Relaxed point defects in BaTm2Te4 (Pnma)

Each is one defect in a periodic cell, named by the atoms that it adds and removes. Nearby atoms may have rearranged, and its site needn't be the most stable one. Unless it was free, the lattice is the bulk crystal's, which may come from another functional.

One Te vacancy (Ba12Te47Tm24, charge +2), relaxed in r2SCAN+rVV10:
83
Lattice="0 -13.2104 0 -13.6049 0 0 0 0 -16.0109" pbc="T T T"
Te -11.901 -9.902 -15.552
Te -11.895 -5.505 -15.555
Te -11.901 -1.109 -15.551
Te -8.023 -9.889 -14.785
Te -8.016 -5.503 -14.845
Te -8.024 -1.116 -14.786
Tm -1.11 -9.907 -14.456
Tm -1.099 -5.503 -14.454
Tm -1.11 -1.098 -14.455
Tm -5.961 -7.693 -14.349
Tm -5.962 -3.312 -14.348
Tm -6.026 -12.107 -14.244
Te -4.041 -9.907 -13.481
Te -4.009 -5.504 -13.492
Te -4.04 -1.1 -13.481
Ba -10.383 -12.113 -13.311
Ba -10.38 -7.693 -13.319
Ba -10.379 -3.322 -13.318
Te -0.363 -12.105 -12.543
Te -0.369 -7.712 -12.542
Te -0.371 -3.291 -12.543
Te -7.135 -7.556 -11.534
Te -7.138 -3.447 -11.532
Te -7.241 -12.108 -11.398
Ba -3.549 -12.111 -10.749
Ba -3.559 -7.715 -10.717
Ba -3.56 -3.295 -10.718
Te -10.804 -9.92 -10.487
Te -10.833 -5.506 -10.523
Te -10.805 -1.092 -10.492
Tm -12.823 -12.112 -9.762
Tm -7.888 -9.68 -9.789
Tm -12.826 -7.698 -9.761
Tm -12.827 -3.315 -9.762
Tm -7.889 -1.323 -9.786
Tm -7.947 -5.503 -9.48
Te -1.242 -9.919 -9.183
Te -1.246 -5.503 -9.203
Te -1.243 -1.09 -9.182
Te -5.222 -9.996 -8.462
Te -5.222 -1.013 -8.46
Te -5.107 -5.505 -8.443
Te -8.539 -7.774 -7.57
Te -8.537 -3.23 -7.568
Te -12.208 -12.109 -6.82
Te -12.348 -7.671 -6.799
Te -12.35 -3.338 -6.799
Tm -5.708 -7.72 -6.464
Tm -5.706 -3.291 -6.461
Tm -5.37 -12.11 -6.341
Tm -0.7 -9.865 -6.25
Tm -0.7 -1.141 -6.251
Tm -0.816 -5.505 -6.241
Te -2.787 -7.745 -5.513
Te -2.786 -3.263 -5.511
Te -2.624 -12.108 -5.413
Ba -10.033 -5.504 -5.266
Ba -10.102 -9.852 -5.162
Ba -10.103 -1.153 -5.16
Te -6.524 -9.986 -4.618
Te -6.447 -5.506 -4.583
Te -6.525 -1.024 -4.618
Te -13.236 -5.506 -3.459
Te -13.233 -9.906 -3.436
Te -13.236 -1.107 -3.434
Ba -3.223 -9.898 -2.687
Ba -3.214 -5.501 -2.739
Ba -3.222 -1.105 -2.685
Te -9.602 -12.108 -2.493
Te -9.593 -7.703 -2.484
Te -9.591 -3.307 -2.485
Tm -7.598 -5.507 -1.779
Tm -7.602 -9.924 -1.736
Tm -7.604 -1.088 -1.736
Tm -12.518 -12.111 -1.508
Tm -12.522 -7.695 -1.525
Tm -12.522 -3.315 -1.524
Te -5.573 -7.716 -1.292
Te -5.574 -3.294 -1.291
Te -5.574 -12.111 -1.197
Te -1.725 -12.108 -0.433
Te -1.726 -7.701 -0.432
Te -1.726 -3.305 -0.431

One Ba vacancy (Ba11Te48Tm24, charge -2), relaxed in r2SCAN+rVV10:
83
Lattice="0 -13.2104 0 -13.6049 0 0 0 0 -16.0109" pbc="T T T"
Te -11.891 -9.934 -15.564
Te -11.889 -1.074 -15.566
Te -11.887 -5.503 -15.527
Te -8.057 -9.916 -14.82
Te -8.07 -5.499 -14.794
Te -8.059 -1.077 -14.817
Tm -1.088 -9.922 -14.477
Tm -1.113 -5.501 -14.465
Tm -1.085 -1.081 -14.478
Tm -6.053 -7.726 -14.283
Tm -6.055 -3.266 -14.284
Tm -6.092 -12.102 -14.239
Te -4.037 -9.898 -13.524
Te -4.047 -5.498 -13.503
Te -4.034 -1.101 -13.525
Ba -10.385 -7.859 -13.271
Ba -10.383 -3.15 -13.274
Te -0.456 -12.106 -12.562
Te -0.389 -7.707 -12.554
Te -0.389 -3.293 -12.554
Te -7.174 -7.702 -11.459
Te -7.178 -3.296 -11.46
Te -7.125 -12.107 -11.432
Ba -3.568 -12.108 -10.753
Ba -3.564 -7.713 -10.747
Ba -3.562 -3.291 -10.747
Te -10.834 -5.501 -10.556
Te -10.826 -9.892 -10.438
Te -10.824 -1.117 -10.435
Tm -12.772 -12.111 -9.866
Tm -12.804 -7.722 -9.761
Tm -12.805 -3.286 -9.76
Tm -7.918 -9.924 -9.569
Tm -7.929 -5.5 -9.559
Tm -7.917 -1.077 -9.567
Te -1.235 -9.908 -9.215
Te -1.239 -5.501 -9.204
Te -1.236 -1.095 -9.215
Te -5.096 -5.503 -8.473
Te -5.09 -9.899 -8.449
Te -5.088 -1.107 -8.447
Te -8.501 -12.106 -7.531
Te -8.507 -7.698 -7.545
Te -8.507 -3.303 -7.544
Te -12.372 -12.108 -6.844
Te -12.374 -7.696 -6.791
Te -12.375 -3.313 -6.789
Tm -5.69 -12.108 -6.459
Tm -5.696 -7.702 -6.466
Tm -5.696 -3.303 -6.465
Tm -0.776 -9.914 -6.26
Tm -0.776 -1.091 -6.261
Tm -0.784 -5.503 -6.239
Te -2.771 -12.106 -5.481
Te -2.775 -7.706 -5.485
Te -2.774 -3.296 -5.486
Ba -10.051 -9.907 -5.295
Ba -10.042 -5.502 -5.279
Ba -10.05 -1.096 -5.295
Te -6.423 -9.901 -4.548
Te -6.425 -5.502 -4.545
Te -6.422 -1.103 -4.547
Te -13.231 -9.913 -3.465
Te -13.233 -1.097 -3.465
Te -13.226 -5.506 -3.44
Ba -3.233 -9.901 -2.719
Ba -3.224 -5.498 -2.726
Ba -3.232 -1.097 -2.719
Te -9.568 -12.108 -2.551
Te -9.577 -7.706 -2.532
Te -9.577 -3.299 -2.53
Tm -7.589 -9.912 -1.729
Tm -7.601 -5.505 -1.74
Tm -7.59 -1.096 -1.726
Tm -12.477 -12.109 -1.508
Tm -12.496 -7.731 -1.502
Tm -12.498 -3.277 -1.504
Te -5.557 -12.108 -1.208
Te -5.562 -7.688 -1.232
Te -5.564 -3.315 -1.233
Te -1.717 -12.107 -0.478
Te -1.721 -7.696 -0.457
Te -1.722 -3.307 -0.457

One Tm vacancy (Ba12Te48Tm23, charge -3), relaxed in r2SCAN+rVV10:
83
Lattice="0 -13.2104 0 -13.6049 0 0 0 0 -16.0109" pbc="T T T"
Te -11.885 -9.919 -15.556
Te -11.891 -5.506 -15.566
Te -11.885 -1.092 -15.558
Te -8.051 -9.914 -14.796
Te -8.026 -5.503 -14.816
Te -8.052 -1.089 -14.794
Tm -1.104 -5.502 -14.479
Tm -1.091 -9.979 -14.429
Tm -1.092 -1.027 -14.432
Tm -6.026 -12.106 -14.22
Tm -6.01 -7.715 -14.241
Tm -6.012 -3.286 -14.242
Te -4.03 -9.91 -13.486
Te -4.019 -5.502 -13.514
Te -4.03 -1.096 -13.484
Ba -10.358 -7.708 -13.25
Ba -10.357 -3.308 -13.248
Ba -10.48 -12.114 -13.098
Te -0.375 -7.698 -12.585
Te -0.376 -3.305 -12.584
Te -0.395 -12.108 -12.536
Te -7.119 -7.672 -11.454
Te -7.121 -3.336 -11.455
Te -7.149 -12.11 -11.443
Ba -3.404 -12.111 -10.673
Ba -3.523 -7.705 -10.695
Ba -3.522 -3.302 -10.698
Te -10.79 -9.835 -10.55
Te -10.843 -5.508 -10.515
Te -10.79 -1.178 -10.547
Tm -12.82 -7.799 -9.765
Tm -12.82 -3.217 -9.765
Tm -7.99 -9.891 -9.589
Tm -7.99 -1.117 -9.588
Tm -7.944 -5.505 -9.545
Te -1.258 -9.848 -9.215
Te -1.196 -5.504 -9.232
Te -1.255 -1.16 -9.217
Te -5.127 -9.909 -8.472
Te -5.128 -1.103 -8.473
Te -5.096 -5.505 -8.447
Te -8.525 -12.108 -7.571
Te -8.505 -7.7 -7.529
Te -8.504 -3.309 -7.53
Te -12.364 -12.11 -6.819
Te -12.365 -7.694 -6.788
Te -12.365 -3.317 -6.788
Tm -5.715 -12.111 -6.498
Tm -5.677 -7.724 -6.467
Tm -5.676 -3.285 -6.467
Tm -0.746 -9.972 -6.342
Tm -0.794 -5.505 -6.278
Tm -0.746 -1.035 -6.345
Te -2.799 -12.107 -5.498
Te -2.766 -7.708 -5.471
Te -2.765 -3.296 -5.473
Ba -10.1 -9.939 -5.319
Ba -10.05 -5.504 -5.291
Ba -10.099 -1.068 -5.321
Te -6.438 -9.918 -4.545
Te -6.418 -5.505 -4.548
Te -6.439 -1.093 -4.544
Te -13.228 -5.509 -3.45
Te -13.25 -9.893 -3.446
Te -13.25 -1.12 -3.446
Ba -3.229 -9.901 -2.749
Ba -3.222 -5.5 -2.721
Ba -3.227 -1.099 -2.75
Te -9.579 -12.11 -2.522
Te -9.581 -7.711 -2.524
Te -9.579 -3.3 -2.524
Tm -7.591 -5.509 -1.768
Tm -7.595 -9.915 -1.749
Tm -7.596 -1.101 -1.747
Tm -12.509 -12.111 -1.552
Tm -12.516 -7.722 -1.53
Tm -12.515 -3.29 -1.532
Te -5.573 -12.112 -1.194
Te -5.572 -7.71 -1.207
Te -5.573 -3.301 -1.207
Te -1.728 -12.106 -0.505
Te -1.718 -7.721 -0.451
Te -1.718 -3.284 -0.451

One Tm vacancy (Ba12Te48Tm23, charge -2, atomic moments summing to 0.6 μB), relaxed in r2SCAN+rVV10:
83
Lattice="0 -13.2104 0 -13.6049 0 0 0 0 -16.0109" pbc="T T T"
Te -11.889 -9.918 -15.554
Te -11.89 -5.502 -15.572
Te -11.889 -1.09 -15.555
Te -8.054 -9.915 -14.791
Te -8.029 -5.502 -14.81
Te -8.053 -1.087 -14.79
Tm -1.104 -5.5 -14.483
Tm -1.098 -9.972 -14.429
Tm -1.097 -1.034 -14.429
Tm -6.012 -7.716 -14.251
Tm -6.029 -12.105 -14.225
Tm -6.013 -3.286 -14.25
Te -4.03 -9.911 -13.486
Te -4.018 -5.502 -13.521
Te -4.031 -1.094 -13.489
Ba -10.36 -7.706 -13.253
Ba -10.356 -3.302 -13.247
Ba -10.466 -12.113 -13.101
Te -0.366 -7.693 -12.583
Te -0.37 -3.307 -12.583
Te -0.386 -12.106 -12.53
Te -7.121 -7.673 -11.455
Te -7.121 -3.336 -11.457
Te -7.146 -12.106 -11.439
Ba -3.431 -12.12 -10.699
Ba -3.531 -7.702 -10.714
Ba -3.529 -3.304 -10.712
Te -10.796 -9.833 -10.537
Te -10.832 -5.506 -10.511
Te -10.791 -1.17 -10.541
Tm -12.803 -7.775 -9.764
Tm -12.803 -3.229 -9.765
Tm -7.981 -9.886 -9.591
Tm -7.986 -1.123 -9.594
Tm -7.932 -5.503 -9.544
Te -1.254 -9.867 -9.228
Te -1.202 -5.5 -9.231
Te -1.244 -1.152 -9.226
Te -5.105 -9.912 -8.47
Te -5.118 -1.102 -8.472
Te -5.091 -5.507 -8.447
Te -8.533 -12.104 -7.579
Te -8.504 -7.702 -7.535
Te -8.506 -3.307 -7.535
Te -12.389 -12.118 -6.782
Te -12.365 -7.7 -6.782
Te -12.366 -3.313 -6.78
Tm -5.715 -12.115 -6.49
Tm -5.681 -7.719 -6.462
Tm -5.682 -3.289 -6.468
Tm -0.775 -9.943 -6.334
Tm -0.795 -5.5 -6.276
Tm -0.783 -1.068 -6.346
Te -2.797 -12.11 -5.507
Te -2.77 -7.706 -5.478
Te -2.774 -3.307 -5.473
Ba -10.079 -9.93 -5.309
Ba -10.048 -5.506 -5.286
Ba -10.074 -1.082 -5.308
Te -6.442 -9.919 -4.548
Te -6.421 -5.505 -4.548
Te -6.439 -1.094 -4.546
Te -13.252 -9.91 -3.452
Te -13.249 -1.1 -3.461
Te -13.233 -5.505 -3.449
Ba -3.236 -9.906 -2.745
Ba -3.222 -5.502 -2.716
Ba -3.233 -1.098 -2.746
Te -9.582 -12.112 -2.522
Te -9.583 -7.713 -2.519
Te -9.581 -3.301 -2.521
Tm -7.589 -5.508 -1.761
Tm -7.594 -9.916 -1.742
Tm -7.594 -1.1 -1.741
Tm -12.506 -12.112 -1.541
Tm -12.513 -7.72 -1.535
Tm -12.513 -3.288 -1.537
Te -5.571 -12.113 -1.194
Te -5.569 -7.712 -1.21
Te -5.569 -3.302 -1.211
Te -1.725 -12.108 -0.495
Te -1.716 -7.727 -0.452
Te -1.716 -3.278 -0.456

One interstitial Te atom (Ba12Te49Tm24, charge -2), relaxed in r2SCAN+rVV10:
85
Lattice="0 -13.2104 0 -13.6049 0 0 0 0 -16.0109" pbc="T T T"
Te -11.816 -1.105 -15.732
Te -11.923 -9.878 -15.621
Te -11.919 -5.537 -15.622
Te -8.024 -9.896 -14.861
Te -8.023 -5.511 -14.857
Te -8.021 -1.098 -14.846
Tm -1.177 -9.852 -14.584
Tm -1.172 -5.555 -14.587
Tm -5.995 -12.127 -14.257
Tm -6.031 -7.703 -14.306
Tm -5.994 -3.278 -14.258
Tm -0.82 -1.098 -14.169
Te -4.082 -5.525 -13.553
Ba -10.326 -12.019 -13.468
Te -4.084 -9.881 -13.545
Ba -10.325 -3.396 -13.464
Te -3.97 -1.098 -13.517
Ba -10.378 -7.708 -13.312
Te -0.359 -7.704 -12.637
Te -0.669 -11.773 -12.523
Te -0.668 -3.636 -12.522
Te -12.116 -1.098 -11.981
Te -7.234 -12.162 -11.473
Te -7.168 -7.705 -11.494
Te -7.238 -3.249 -11.474
Ba -3.509 -7.705 -10.772
Ba -3.621 -12.093 -10.731
Ba -3.624 -3.318 -10.736
Te -10.825 -9.939 -10.584
Te -10.823 -5.477 -10.581
Tm -12.769 -12.255 -9.862
Tm -12.77 -3.157 -9.859
Tm -12.827 -7.706 -9.825
Tm -7.919 -9.907 -9.584
Tm -7.92 -5.503 -9.582
Tm -7.885 -1.1 -9.423
Te -1.209 -9.916 -9.245
Te -1.212 -5.492 -9.248
Te -1.337 -1.101 -9.206
Te -10.72 -1.101 -8.999
Te -5.077 -9.883 -8.491
Te -5.077 -5.531 -8.494
Te -5.064 -1.103 -8.413
Te -8.513 -7.705 -7.576
Te -8.386 -11.978 -7.475
Te -8.388 -3.434 -7.472
Te -12.372 -7.707 -6.853
Te -12.452 -12.018 -6.79
Te -12.453 -3.395 -6.787
Tm -5.691 -7.706 -6.494
Tm -5.624 -12.085 -6.446
Tm -5.625 -3.329 -6.445
Tm -0.828 -9.868 -6.302
Tm -0.83 -5.543 -6.305
Tm -0.766 -1.1 -6.291
Te -2.747 -12.108 -5.469
Te -2.747 -3.303 -5.471
Ba -10.069 -1.1 -5.459
Te -2.812 -7.706 -5.446
Ba -10.074 -9.9 -5.314
Ba -10.075 -5.513 -5.312
Te -6.402 -9.887 -4.556
Te -6.399 -5.528 -4.553
Te -6.404 -1.101 -4.568
Te -13.256 -9.893 -3.492
Te -13.259 -5.526 -3.494
Te -13.233 -1.104 -3.509
Ba -3.23 -9.949 -2.722
Ba -3.229 -5.457 -2.72
Ba -3.202 -1.098 -2.703
Te -9.585 -12.107 -2.577
Te -9.583 -3.307 -2.575
Te -9.576 -7.708 -2.55
Tm -7.585 -9.923 -1.801
Tm -7.589 -5.498 -1.799
Tm -7.608 -1.104 -1.813
Tm -12.541 -12.105 -1.598
Tm -12.503 -7.707 -1.611
Tm -12.541 -3.313 -1.601
Te -5.568 -7.707 -1.252
Te -5.571 -12.122 -1.221
Te -5.576 -3.294 -1.221
Te -1.75 -7.706 -0.578
Te -1.689 -12.179 -0.412
Te -1.69 -3.23 -0.414

One interstitial Te atom (Ba12Te49Tm24, charge -1, atomic moments summing to 0.6 μB), loosely relaxed in r2SCAN+rVV10:
85
Lattice="0 -13.2104 0 -13.6049 0 0 0 0 -16.0109" pbc="T T T"
Te -11.888 -1.104 -15.668
Te -11.939 -9.871 -15.622
Te -11.938 -5.542 -15.622
Te -8.024 -9.879 -14.854
Te -8.023 -5.527 -14.852
Te -8.039 -1.099 -14.847
Tm -1.174 -9.86 -14.558
Tm -1.174 -5.547 -14.559
Tm -1.02 -1.099 -14.372
Tm -6.017 -12.113 -14.269
Tm -6.014 -7.703 -14.293
Tm -6.015 -3.292 -14.269
Ba -10.331 -11.998 -13.503
Te -4.074 -9.892 -13.524
Te -4.073 -5.517 -13.526
Ba -10.329 -3.418 -13.498
Te -4.023 -1.098 -13.523
Ba -10.385 -7.709 -13.313
Te -0.612 -11.916 -12.577
Te -0.372 -7.702 -12.622
Te -0.611 -3.492 -12.577
Te -11.864 -1.101 -11.783
Te -7.236 -12.156 -11.477
Te -7.173 -7.704 -11.487
Te -7.239 -3.255 -11.478
Ba -3.528 -7.706 -10.753
Ba -3.6 -12.1 -10.741
Ba -3.602 -3.311 -10.742
Te -10.825 -9.946 -10.588
Te -10.826 -5.47 -10.588
Tm -12.777 -12.215 -9.823
Tm -12.817 -7.707 -9.818
Tm -12.778 -3.198 -9.821
Tm -7.915 -9.908 -9.579
Tm -7.917 -5.501 -9.577
Tm -7.798 -1.1 -9.442
Te -1.209 -9.922 -9.26
Te -1.211 -5.488 -9.263
Te -1.302 -1.101 -9.203
Te -10.693 -1.102 -9.056
Te -5.08 -9.897 -8.489
Te -5.081 -5.519 -8.491
Te -5.024 -1.103 -8.396
Te -8.517 -7.705 -7.579
Te -8.396 -12.012 -7.48
Te -8.397 -3.4 -7.475
Te -12.371 -7.707 -6.854
Te -12.437 -12.033 -6.772
Te -12.437 -3.382 -6.769
Tm -5.693 -7.707 -6.499
Tm -5.629 -12.082 -6.437
Tm -5.63 -3.333 -6.436
Tm -0.822 -9.874 -6.307
Tm -0.822 -5.537 -6.31
Tm -0.77 -1.101 -6.276
Te -2.747 -12.105 -5.476
Te -2.805 -7.704 -5.48
Te -2.746 -3.306 -5.478
Ba -10.063 -1.1 -5.388
Ba -10.067 -9.899 -5.308
Ba -10.068 -5.515 -5.307
Te -6.416 -9.884 -4.558
Te -6.414 -5.532 -4.558
Te -6.408 -1.1 -4.566
Te -13.263 -9.899 -3.498
Te -13.262 -5.52 -3.499
Te -13.237 -1.103 -3.492
Ba -3.242 -9.926 -2.746
Ba -3.241 -5.477 -2.744
Ba -3.224 -1.097 -2.725
Te -9.589 -12.108 -2.552
Te -9.589 -3.308 -2.551
Te -9.585 -7.708 -2.542
Tm -7.59 -9.914 -1.796
Tm -7.592 -5.506 -1.795
Tm -7.601 -1.105 -1.801
Tm -12.533 -12.1 -1.597
Tm -12.52 -7.706 -1.62
Tm -12.535 -3.316 -1.599
Te -5.577 -12.115 -1.223
Te -5.571 -7.707 -1.245
Te -5.578 -3.301 -1.223
Te -1.757 -7.704 -0.554
Te -1.715 -12.138 -0.462
Te -1.718 -3.27 -0.463

One interstitial Ba atom (Ba13Te48Tm24, charge +2), loosely relaxed in r2SCAN+rVV10:
85
Lattice="0 -13.2104 0 -13.6049 0 0 0 0 -16.0109" pbc="T T T"
Te -11.902 -9.887 -15.578
Te -11.756 -5.482 -15.587
Te -11.901 -1.087 -15.58
Te -8.094 -9.944 -14.807
Te -7.879 -5.481 -14.795
Te -8.098 -1.017 -14.809
Tm -1.094 -9.92 -14.464
Tm -1.092 -1.051 -14.464
Tm -0.818 -5.485 -14.297
Tm -5.999 -12.087 -14.239
Tm -6.128 -7.871 -14.1
Tm -6.129 -3.085 -14.097
Te -4.012 -9.888 -13.468
Te -4.008 -1.077 -13.468
Ba -10.424 -12.092 -13.27
Ba -10.35 -7.698 -13.273
Ba -10.345 -3.276 -13.273
Te -3.992 -5.483 -12.975
Te -0.376 -12.088 -12.548
Te -0.326 -7.765 -12.525
Te -0.328 -3.202 -12.521
Te -7.175 -12.091 -11.462
Te -7.196 -7.698 -11.395
Te -7.2 -3.271 -11.395
Ba -3.558 -12.091 -10.692
Te -10.809 -9.895 -10.522
Ba -3.532 -7.766 -10.547
Te -10.824 -5.484 -10.536
Ba -3.533 -3.205 -10.548
Te -10.808 -1.078 -10.522
Tm -12.779 -12.092 -9.753
Tm -12.771 -7.705 -9.736
Tm -12.771 -3.265 -9.735
Tm -7.918 -9.929 -9.52
Tm -7.939 -5.485 -9.502
Tm -7.92 -1.042 -9.519
Te -1.19 -5.484 -9.269
Te -1.192 -9.919 -9.21
Te -1.194 -1.051 -9.211
Te -5.11 -9.927 -8.422
Te -5.117 -5.486 -8.438
Te -5.113 -1.045 -8.421
Te -8.544 -7.7 -7.551
Te -8.545 -3.271 -7.552
Te -8.525 -12.091 -7.52
Te -12.341 -12.09 -6.796
Te -12.357 -7.712 -6.787
Te -12.358 -3.262 -6.787
Tm -5.745 -7.705 -6.477
Tm -5.746 -3.268 -6.476
Tm -5.714 -12.09 -6.415
Tm -0.716 -5.487 -6.356
Tm -0.768 -9.932 -6.262
Tm -0.767 -1.038 -6.262
Te -2.77 -7.728 -5.67
Te -2.769 -3.241 -5.675
Te -2.783 -12.088 -5.475
Ba -10.056 -9.886 -5.305
Ba -10.05 -5.486 -5.322
Ba -10.057 -1.083 -5.307
Te -6.457 -9.878 -4.532
Te -6.43 -5.486 -4.54
Te -6.461 -1.089 -4.535
Te -13.223 -5.487 -3.497
Te -13.273 -1.095 -3.452
Te -13.271 -9.874 -3.45
Ba -3.149 -5.479 -3.255
Ba -3.239 -9.869 -2.747
Ba -3.237 -1.091 -2.747
Te -9.694 -12.092 -2.566
Te -9.58 -7.697 -2.554
Te -9.576 -3.277 -2.558
Tm -7.695 -10.002 -1.785
Tm -7.678 -5.489 -1.79
Tm -7.696 -0.972 -1.787
Tm -12.447 -7.692 -1.584
Tm -12.445 -3.277 -1.59
Tm -12.578 -12.09 -1.537
Te -5.592 -12.089 -1.209
Te -5.708 -7.863 -1.247
Te -5.71 -3.11 -1.247
Te -1.626 -3.321 -0.453
Te -1.775 -12.09 -0.446
Te -1.63 -7.647 -0.449
Ba -4.037 -5.485 -0.012

One interstitial Tm atom (Ba12Te48Tm25, charge +3), relaxed in r2SCAN+rVV10:
85
Lattice="0 -13.2104 0 -13.6049 0 0 0 0 -16.0109" pbc="T T T"
Te -11.969 -9.948 -15.576
Te -11.971 -5.472 -15.575
Te -11.781 -1.105 -15.589
Te -8.109 -9.87 -14.839
Te -8.11 -5.541 -14.838
Te -7.998 -1.102 -14.765
Tm -1.157 -9.871 -14.452
Tm -1.158 -5.545 -14.452
Tm -0.807 -1.101 -14.295
Tm -6.033 -7.704 -14.242
Tm -6.174 -11.959 -14.114
Tm -6.175 -3.451 -14.111
Te -4.061 -9.918 -13.477
Te -4.061 -5.494 -13.476
Ba -10.379 -12.101 -13.258
Ba -10.453 -7.711 -13.291
Ba -10.379 -3.321 -13.258
Te -4.035 -1.099 -13.262
Te -0.416 -7.707 -12.556
Te -0.394 -12.028 -12.52
Te -0.391 -3.385 -12.521
Te -7.219 -7.706 -11.475
Te -7.198 -12.113 -11.395
Te -7.2 -3.299 -11.395
Ba -3.598 -7.706 -10.699
Ba -3.566 -12.043 -10.594
Ba -3.567 -3.37 -10.596
Te -10.835 -9.902 -10.528
Te -10.834 -5.516 -10.53
Te -10.857 -1.102 -10.537
Tm -12.809 -7.707 -9.751
Tm -12.799 -12.088 -9.728
Tm -12.798 -3.327 -9.729
Tm -7.94 -9.87 -9.521
Tm -7.939 -5.542 -9.52
Tm -7.976 -1.101 -9.496
Te -1.225 -1.103 -9.287
Te -1.228 -9.881 -9.215
Te -1.23 -5.531 -9.216
Te -5.137 -1.102 -8.462
Te -5.127 -9.876 -8.429
Te -5.127 -5.537 -8.427
Te -8.57 -12.093 -7.547
Te -8.526 -7.706 -7.507
Te -8.564 -3.319 -7.545
Te -12.37 -12.091 -6.784
Te -12.346 -7.707 -6.795
Te -12.368 -3.327 -6.784
Tm -5.762 -12.105 -6.494
Tm -5.758 -3.308 -6.491
Tm -5.712 -7.707 -6.416
Tm -0.741 -1.103 -6.373
Tm -0.773 -9.866 -6.274
Tm -0.775 -5.547 -6.274
Te -2.786 -12.057 -5.699
Te -2.783 -3.351 -5.69
Te -2.788 -7.707 -5.472
Ba -10.058 -9.903 -5.277
Ba -10.053 -5.51 -5.276
Ba -10.062 -1.103 -5.299
Te -6.43 -9.941 -4.51
Te -6.433 -5.472 -4.512
Te -6.486 -1.1 -4.545
Te -13.254 -1.107 -3.503
Te -13.282 -9.938 -3.44
Te -13.283 -5.485 -3.438
Ba -3.204 -1.089 -3.307
Ba -3.231 -9.932 -2.768
Ba -3.225 -5.479 -2.765
Te -9.586 -12.094 -2.511
Te -9.635 -7.711 -2.481
Te -9.585 -3.323 -2.511
Tm -7.633 -9.846 -1.78
Tm -7.634 -5.578 -1.778
Tm -7.697 -1.105 -1.752
Tm -12.487 -12.132 -1.583
Tm -12.486 -3.289 -1.583
Tm -12.575 -7.71 -1.534
Te -5.56 -12.149 -1.167
Te -5.571 -7.71 -1.206
Te -5.564 -3.27 -1.166
Te -1.787 -7.709 -0.457
Te -1.758 -12.258 -0.431
Te -1.757 -3.157 -0.428
Tm -3.919 -1.106 -0.032

One interstitial Tm atom (Ba12Te48Tm25, charge +2, atomic moments summing to 0.6 μB), loosely relaxed in r2SCAN+rVV10:
85
Lattice="0 -13.2104 0 -13.6049 0 0 0 0 -16.0109" pbc="T T T"
Te -11.97 -9.942 -15.574
Te -11.969 -5.478 -15.577
Te -11.816 -1.105 -15.582
Te -8.109 -9.879 -14.82
Te -8.112 -5.534 -14.817
Te -7.998 -1.103 -14.773
Tm -1.162 -9.884 -14.462
Tm -1.159 -5.532 -14.461
Tm -0.884 -1.101 -14.335
Tm -6.034 -7.706 -14.249
Tm -6.152 -11.975 -14.123
Tm -6.156 -3.439 -14.122
Te -4.062 -9.913 -13.472
Te -4.06 -5.499 -13.473
Ba -10.394 -12.105 -13.267
Ba -10.45 -7.712 -13.298
Ba -10.397 -3.316 -13.268
Te -4.072 -1.099 -13.246
Te -0.419 -7.707 -12.56
Te -0.384 -12.04 -12.529
Te -0.388 -3.372 -12.528
Te -7.215 -7.707 -11.468
Te -7.206 -12.103 -11.399
Te -7.205 -3.308 -11.397
Ba -3.595 -7.707 -10.709
Ba -3.567 -12.051 -10.612
Ba -3.564 -3.365 -10.616
Te -10.837 -9.9 -10.528
Te -10.835 -5.516 -10.529
Te -10.853 -1.103 -10.531
Tm -12.813 -7.706 -9.758
Tm -12.803 -12.091 -9.741
Tm -12.803 -3.326 -9.743
Tm -7.942 -9.872 -9.518
Tm -7.941 -5.542 -9.517
Tm -7.968 -1.1 -9.502
Te -1.23 -1.103 -9.282
Te -1.231 -9.882 -9.216
Te -1.233 -5.53 -9.214
Te -5.133 -1.103 -8.464
Te -5.126 -9.877 -8.434
Te -5.125 -5.534 -8.432
Te -8.565 -12.095 -7.543
Te -8.526 -7.705 -7.501
Te -8.562 -3.315 -7.543
Te -12.367 -12.092 -6.792
Te -12.342 -7.708 -6.8
Te -12.368 -3.325 -6.793
Tm -5.757 -12.103 -6.495
Tm -5.755 -3.31 -6.491
Tm -5.709 -7.705 -6.418
Tm -0.738 -1.102 -6.368
Tm -0.77 -9.867 -6.273
Tm -0.77 -5.545 -6.271
Te -2.783 -12.061 -5.694
Te -2.781 -3.349 -5.686
Te -2.783 -7.705 -5.471
Ba -10.06 -9.908 -5.257
Ba -10.055 -5.505 -5.26
Ba -10.064 -1.101 -5.284
Te -6.474 -1.099 -4.555
Te -6.433 -9.937 -4.516
Te -6.435 -5.475 -4.514
Te -13.26 -1.105 -3.503
Te -13.274 -9.941 -3.447
Te -13.275 -5.487 -3.442
Ba -3.223 -1.091 -3.288
Ba -3.226 -9.928 -2.745
Ba -3.227 -5.475 -2.743
Te -9.586 -12.109 -2.501
Te -9.623 -7.71 -2.475
Te -9.584 -3.31 -2.508
Tm -7.624 -9.868 -1.765
Tm -7.625 -5.555 -1.76
Tm -7.639 -1.107 -1.745
Tm -12.491 -12.135 -1.573
Tm -12.489 -3.284 -1.575
Tm -12.569 -7.713 -1.536
Te -5.553 -12.126 -1.156
Te -5.573 -7.709 -1.209
Te -5.556 -3.293 -1.154
Te -1.779 -7.707 -0.453
Te -1.763 -3.193 -0.454
Te -1.765 -12.224 -0.447
Tm -3.906 -1.106 -0.031
